Relaxed structures: I4/mcm CoSn2(110) on P212121 BaSiO3(001)

2 cells of CoSn2(110) on 2 of BaSiO3(001), with [001] along [010]; the film is strained by +3.0% and +2.7% in the plane and −1.4% along its normal. The learned potential PET-MAD placed the film on the substrate, for up to three pairs of terminations. DFT then relaxed up to 6 Å on each side of the interface, with the rest of the substrate held and the rest of the film rigid, and the same atoms of each slab alone.

The interface (12 Ba, 12 Co, 36 O, 12 Si and 24 Sn atoms), relaxed in r2SCAN+rVV10:
96
Lattice="0 5.5765 0 -9.1388 0 0 0 0 44.8" pbc="T T F"
O -5.666 2.272 7.299
O -1.097 2.272 7.299
Ba -7.881 3.793 7.589
Ba -3.311 3.793 7.589
O -5.672 5.154 8.086
O -1.102 5.154 8.086
Si -5.368 1.128 8.355
Si -0.798 1.128 8.355
O -8.299 1.173 8.736
O -3.729 1.173 8.736
O -6.013 1.515 9.865
O -1.443 1.515 9.865
Si -7.636 1.656 10.184
Si -3.067 1.656 10.184
O -7.934 3.227 10.373
O -3.364 3.227 10.373
Ba -5.594 4.535 11.039
Ba -1.025 4.535 11.039
O -7.98 0.664 11.388
O -3.41 0.664 11.388
O -5.727 3.43 13.423
O -1.158 3.43 13.423
Ba -8.085 1.756 13.746
Ba -3.515 1.756 13.746
O -5.74 0.448 14.333
O -1.171 0.448 14.333
Si -6.04 4.471 14.596
Si -1.471 4.471 14.596
O -7.663 4.358 14.965
O -3.093 4.358 14.965
O -5.378 4.007 16.055
O -0.809 4.007 16.055
Si -8.325 3.893 16.423
Si -3.756 3.893 16.423
O -8.025 2.341 16.686
O -3.456 2.341 16.686
Ba -5.8 1.032 17.274
Ba -1.231 1.032 17.274
O -8.012 4.935 17.597
O -3.443 4.935 17.597
O -1.046 2.13 19.641
O -5.768 2.119 19.664
Ba -3.292 3.815 19.915
Ba -7.883 3.818 19.98
O -5.537 5.114 20.54
O -1.152 5.11 20.521
Si -5.351 1.103 20.829
Si -0.787 1.064 20.807
O -8.298 1.067 21.159
O -3.765 1.476 21.174
O -6.026 1.427 22.317
O -1.456 1.574 22.25
Si -7.653 1.529 22.62
Si -3.056 1.365 22.681
O -7.953 3.08 22.83
O -3.317 5.49 23.248
Ba -1.053 4.218 23.518
Ba -5.608 4.291 23.483
O -3.412 2.65 23.59
O -8.009 0.406 23.717
Sn -7.952 0.239 25.927
Sn -3.394 2.766 25.904
Co -5.674 1.499 26.77
Co -1.109 1.51 26.773
Co -5.655 4.282 26.763
Co -1.078 4.297 26.773
Sn -3.377 0.035 27.025
Sn -7.947 2.967 27.042
Sn -6.395 0.108 28.837
Sn -0.361 0.118 28.84
Sn -4.929 2.89 28.836
Sn -1.832 2.898 28.836
Sn -3.38 0.113 30.168
Sn -7.95 2.892 30.176
Co -5.664 1.504 30.982
Co -1.096 1.504 30.983
Co -5.665 4.292 30.983
Co -1.095 4.293 30.982
Sn -7.949 0.109 31.695
Sn -3.379 2.897 31.695
Sn -4.89 0.109 33.157
Sn -1.867 0.11 33.156
Sn -6.436 2.898 33.156
Sn -0.321 2.898 33.157
Sn -7.948 0.109 34.664
Sn -3.378 2.898 34.664
Co -5.663 1.506 35.257
Co -1.092 1.506 35.258
Co -5.661 4.295 35.258
Co -1.093 4.295 35.257
Sn -3.374 0.109 36.145
Sn -7.944 2.897 36.145
Sn -6.358 0.109 37.51
Sn -0.39 0.11 37.51
Sn -4.959 2.898 37.51
Sn -1.789 2.897 37.51

The strained slab of I4/mcm CoSn2(110) alone (12 Co and 24 Sn atoms), relaxed in r2SCAN+rVV10:
36
Lattice="0 5.5765 0 -9.1388 0 0 0 0 25.6" pbc="T T F"
Sn -7.951 0.123 6.972
Sn -3.381 2.911 6.972
Co -5.666 1.516 7.875
Co -1.097 1.516 7.875
Co -5.666 4.304 7.875
Co -1.097 4.304 7.875
Sn -3.382 0.122 8.159
Sn -7.951 2.91 8.159
Sn -6.415 0.123 9.901
Sn -0.348 0.123 9.901
Sn -4.918 2.911 9.901
Sn -1.845 2.911 9.901
Sn -3.382 0.122 11.223
Sn -7.951 2.911 11.223
Co -5.666 1.518 12.051
Co -1.098 1.517 12.052
Co -5.667 4.305 12.052
Co -1.097 4.306 12.051
Sn -7.95 0.122 12.765
Sn -3.381 2.911 12.765
Sn -4.892 0.123 14.227
Sn -1.869 0.123 14.226
Sn -6.438 2.911 14.226
Sn -0.323 2.911 14.227
Sn -7.949 0.123 15.734
Sn -3.38 2.911 15.734
Co -5.665 1.52 16.327
Co -1.094 1.52 16.328
Co -5.663 4.308 16.328
Co -1.095 4.308 16.327
Sn -3.376 0.123 17.214
Sn -7.946 2.911 17.214
Sn -6.36 0.122 18.579
Sn -0.392 0.123 18.58
Sn -4.961 2.912 18.58
Sn -1.791 2.91 18.579

The interface (12 Ba, 12 Co, 36 O, 12 Si and 24 Sn atoms), relaxed in r2SCAN+rVV10:
96
Lattice="0 5.5765 0 -9.1388 0 0 0 0 44.8" pbc="T T F"
O -5.666 2.272 6.819
O -1.097 2.272 6.819
Ba -7.881 3.793 7.109
Ba -3.311 3.793 7.109
O -5.672 5.154 7.606
O -1.102 5.154 7.606
Si -5.368 1.128 7.875
Si -0.798 1.128 7.875
O -8.299 1.173 8.256
O -3.729 1.173 8.256
O -6.013 1.515 9.385
O -1.443 1.515 9.385
Si -7.636 1.656 9.704
Si -3.067 1.656 9.704
O -7.934 3.227 9.893
O -3.364 3.227 9.893
Ba -5.594 4.535 10.559
Ba -1.025 4.535 10.559
O -7.98 0.664 10.908
O -3.41 0.664 10.908
O -5.727 3.43 12.943
O -1.158 3.43 12.943
Ba -8.085 1.756 13.266
Ba -3.515 1.756 13.266
O -5.74 0.448 13.854
O -1.171 0.448 13.854
Si -6.04 4.471 14.117
Si -1.471 4.471 14.117
O -7.663 4.358 14.486
O -3.093 4.358 14.486
O -5.378 4.007 15.575
O -0.809 4.007 15.575
Si -8.325 3.893 15.944
Si -3.756 3.893 15.944
O -8.025 2.341 16.207
O -3.456 2.341 16.207
Ba -5.8 1.032 16.794
Ba -1.231 1.032 16.794
O -8.012 4.935 17.117
O -3.443 4.935 17.117
O -5.617 2.067 19.19
O -1.097 2.089 19.187
Ba -3.318 3.74 19.463
Ba -7.902 3.753 19.454
O -1.135 5.058 20.041
O -5.654 5.049 20.098
Si -0.794 1.017 20.334
Si -5.338 1.022 20.367
O -8.307 1.039 20.694
O -3.73 1.089 20.798
O -6.024 1.482 21.815
O -1.44 1.464 21.815
Si -7.664 1.626 22.126
O -7.957 3.206 22.13
Si -3.05 1.65 22.213
O -3.332 3.219 22.34
Ba -5.603 4.414 22.883
Ba -0.973 4.513 22.95
O -7.988 0.641 23.338
O -3.366 0.667 23.457
Sn -7.821 3.438 25.422
Sn -3.937 0.767 25.682
Sn -6.878 0.692 25.826
Sn -1.288 3.459 26.463
Co -3.153 4.847 27.533
Co -7.957 2.115 27.62
Co -3.162 2.154 27.568
Co -7.933 4.831 27.618
Sn -5.477 3.503 27.828
Sn -0.983 0.683 27.937
Sn -4.048 0.7 29.524
Sn -7.029 0.695 29.569
Sn -8.62 3.483 29.662
Sn -2.503 3.501 29.663
Sn -0.978 0.7 31.055
Sn -5.547 3.488 31.055
Co -7.834 2.094 31.771
Co -3.264 2.095 31.77
Co -7.833 4.883 31.77
Co -3.265 4.882 31.771
Sn -5.548 0.7 32.484
Sn -0.979 3.488 32.484
Sn -8.631 0.699 33.891
Sn -2.464 0.7 33.929
Sn -7.034 3.488 33.929
Sn -4.061 3.488 33.891
Sn -5.582 0.702 35.643
Sn -1.013 3.491 35.643
Co -7.841 2.098 35.911
Co -3.273 2.088 35.913
Co -7.842 4.876 35.913
Co -3.272 4.887 35.911
Sn -0.276 0.7 37.32
Sn -4.846 3.488 37.32
Sn -3.095 0.698 38.121
Sn -7.664 3.486 38.121

The strained slab of I4/mcm CoSn2(110) alone (12 Co and 24 Sn atoms), relaxed in r2SCAN+rVV10:
36
Lattice="0 5.5765 0 -9.1388 0 0 0 0 25.92" pbc="T T F"
Sn -8 3.497 6.294
Sn -7.09 0.709 7.054
Sn -4.232 0.708 7.254
Sn -1.214 3.496 7.845
Co -8.035 2.21 8.836
Co -8.035 4.782 8.835
Co -3.172 2.182 8.899
Co -3.172 4.81 8.899
Sn -5.554 3.495 9.035
Sn -1.026 0.708 9.253
Sn -7.108 0.708 10.782
Sn -4.116 0.708 10.839
Sn -8.655 3.497 10.957
Sn -2.55 3.496 11.002
Sn -1.036 0.707 12.345
Sn -5.605 3.496 12.345
Co -7.891 2.102 13.06
Co -3.321 2.103 13.06
Co -7.891 4.891 13.06
Co -3.322 4.89 13.06
Sn -5.606 0.707 13.773
Sn -1.036 3.496 13.773
Sn -8.688 0.707 15.18
Sn -2.522 0.708 15.218
Sn -7.091 3.496 15.218
Sn -4.119 3.495 15.18
Sn -5.64 0.71 16.932
Sn -1.07 3.498 16.932
Co -7.899 2.106 17.2
Co -3.331 2.095 17.203
Co -7.9 4.884 17.203
Co -3.329 4.894 17.2
Sn -0.334 0.708 18.609
Sn -4.903 3.496 18.609
Sn -3.152 0.706 19.411
Sn -7.722 3.494 19.411

The interface (12 Ba, 12 Co, 36 O, 12 Si and 24 Sn atoms), relaxed in r2SCAN+rVV10:
96
Lattice="0 5.5765 0 -9.1388 0 0 0 0 44.8" pbc="T T F"
O -5.666 2.272 7.164
O -1.097 2.272 7.164
Ba -7.881 3.793 7.455
Ba -3.311 3.793 7.455
O -5.672 5.154 7.951
O -1.102 5.154 7.951
Si -5.368 1.128 8.221
Si -0.798 1.128 8.221
O -8.299 1.173 8.601
O -3.729 1.173 8.601
O -6.013 1.515 9.73
O -1.443 1.515 9.73
Si -7.636 1.656 10.049
Si -3.067 1.656 10.049
O -7.934 3.227 10.238
O -3.364 3.227 10.238
Ba -5.594 4.535 10.905
Ba -1.025 4.535 10.905
O -7.98 0.664 11.254
O -3.41 0.664 11.254
O -5.727 3.43 13.288
O -1.158 3.43 13.288
Ba -8.085 1.756 13.611
Ba -3.515 1.756 13.611
O -5.74 0.448 14.199
O -1.171 0.448 14.199
Si -6.04 4.471 14.462
Si -1.471 4.471 14.462
O -7.663 4.358 14.831
O -3.093 4.358 14.831
O -5.378 4.007 15.92
O -0.809 4.007 15.92
Si -8.325 3.893 16.289
Si -3.756 3.893 16.289
O -8.025 2.341 16.552
O -3.456 2.341 16.552
Ba -5.8 1.032 17.14
Ba -1.231 1.032 17.14
O -8.012 4.935 17.463
O -3.443 4.935 17.463
O -5.629 2.062 19.535
O -1.067 2.12 19.505
Ba -7.862 3.771 19.805
Ba -3.306 3.765 19.813
O -1.082 5.098 20.404
O -5.64 5.048 20.471
Si -5.321 1.024 20.712
Si -0.759 1.069 20.667
O -8.272 1.133 21.029
O -3.699 1.106 21.082
O -1.416 1.534 22.134
O -5.984 1.487 22.171
Si -7.62 1.643 22.484
Si -3.039 1.671 22.509
O -7.886 3.222 22.592
O -3.352 3.237 22.611
Ba -0.958 4.529 23.229
Ba -5.582 4.423 23.326
O -7.977 0.624 23.66
O -3.345 0.667 23.729
Sn -7.066 0.901 26.142
Sn -3.904 0.92 26.072
Sn -8.366 3.626 26.224
Sn -2.557 3.627 26.235
Sn -0.892 0.872 27.521
Sn -5.459 3.679 27.545
Co -7.714 2.266 28.43
Co -3.131 2.267 28.438
Co -7.75 5.074 28.391
Co -3.181 5.072 28.376
Sn -5.441 0.886 29.019
Sn -0.87 3.668 28.986
Sn -8.514 0.878 30.534
Sn -2.37 0.871 30.536
Sn -6.969 3.681 30.539
Sn -3.91 3.678 30.539
Sn -5.441 0.885 32
Sn -0.871 3.673 32
Co -7.726 2.28 32.714
Co -3.158 2.279 32.715
Co -7.727 5.068 32.715
Co -3.157 5.068 32.714
Sn -0.872 0.885 33.509
Sn -5.441 3.673 33.509
Sn -6.973 0.886 34.844
Sn -3.91 0.884 34.844
Sn -8.479 3.673 34.844
Sn -2.404 3.674 34.844
Sn -0.875 0.882 36.568
Sn -5.444 3.67 36.568
Co -7.727 2.274 36.864
Co -3.155 2.279 36.862
Co -7.724 5.067 36.862
Co -3.158 5.062 36.864
Sn -5.443 0.88 37.745
Sn -0.874 3.668 37.745

The strained slab of I4/mcm CoSn2(110) alone (12 Co and 24 Sn atoms), relaxed in r2SCAN+rVV10:
36
Lattice="0 5.5765 0 -9.1388 0 0 0 0 25.6" pbc="T T F"
Sn -7.025 0.895 6.971
Sn -3.824 0.895 6.971
Sn -8.394 3.683 6.971
Sn -2.455 3.683 6.971
Sn -0.855 0.895 8.401
Sn -5.425 3.683 8.401
Co -7.709 2.29 9.236
Co -3.14 2.29 9.237
Co -7.71 5.078 9.237
Co -3.14 5.078 9.236
Sn -5.425 0.895 9.791
Sn -0.855 3.683 9.792
Sn -8.482 0.895 11.361
Sn -2.368 0.896 11.362
Sn -6.937 3.684 11.362
Sn -3.913 3.684 11.361
Sn -5.425 0.895 12.825
Sn -0.855 3.683 12.825
Co -7.71 2.29 13.54
Co -3.142 2.289 13.541
Co -7.711 5.078 13.541
Co -3.141 5.078 13.54
Sn -0.856 0.895 14.335
Sn -5.425 3.683 14.335
Sn -6.957 0.896 15.669
Sn -3.893 0.895 15.67
Sn -8.463 3.683 15.67
Sn -2.388 3.684 15.669
Sn -0.858 0.892 17.393
Sn -5.428 3.68 17.393
Co -7.711 2.284 17.689
Co -3.139 2.289 17.688
Co -7.708 5.077 17.688
Co -3.142 5.073 17.689
Sn -5.427 0.89 18.57
Sn -0.858 3.679 18.57
